Relaxed structures from a DFT study of gaseous WFCl5; name: pentachlorofluorotungsten

They can include metastable forms and fragments. An ion may have rearranged or come apart. Learned potentials proposed many of the starting structures.

The neutral form of WFCl5 (5 Cl, 1 F and 1 W atoms, singlet), relaxed in ωB97X-D3(BJ):
7
pbc="F F F"
W -0.008 -0.002 0.028
F -0.54 -0.148 1.793
Cl 0.639 0.175 -2.131
Cl 0.338 -2.249 0.002
Cl 2.126 0.313 0.749
Cl -2.17 -0.326 -0.594
Cl -0.385 2.237 0.153

The cation of WFCl5 (5 Cl, 1 F and 1 W atoms, charge +1, doublet), relaxed in ωB97X-D3(BJ):
7
pbc="F F F"
W -0.207 0.153 -0.044
F -0.607 -0.063 1.733
Cl 0.533 0.22 -2.129
Cl 0.679 -2.076 0.148
Cl 2.072 -0.035 0.71
Cl -2.209 -0.526 -0.6
Cl -0.26 2.328 0.182

The anion of WFCl5 (5 Cl, 1 F and 1 W atoms, charge -1, doublet), relaxed in ωB97X-D3(BJ):
7
pbc="F F F"
W -0.012 -0.004 0.046
F -0.492 -0.141 1.827
Cl 0.581 0.169 -2.174
Cl 0.336 -2.321 -0.01
Cl 2.217 0.317 0.698
Cl -2.256 -0.329 -0.548
Cl -0.374 2.309 0.162
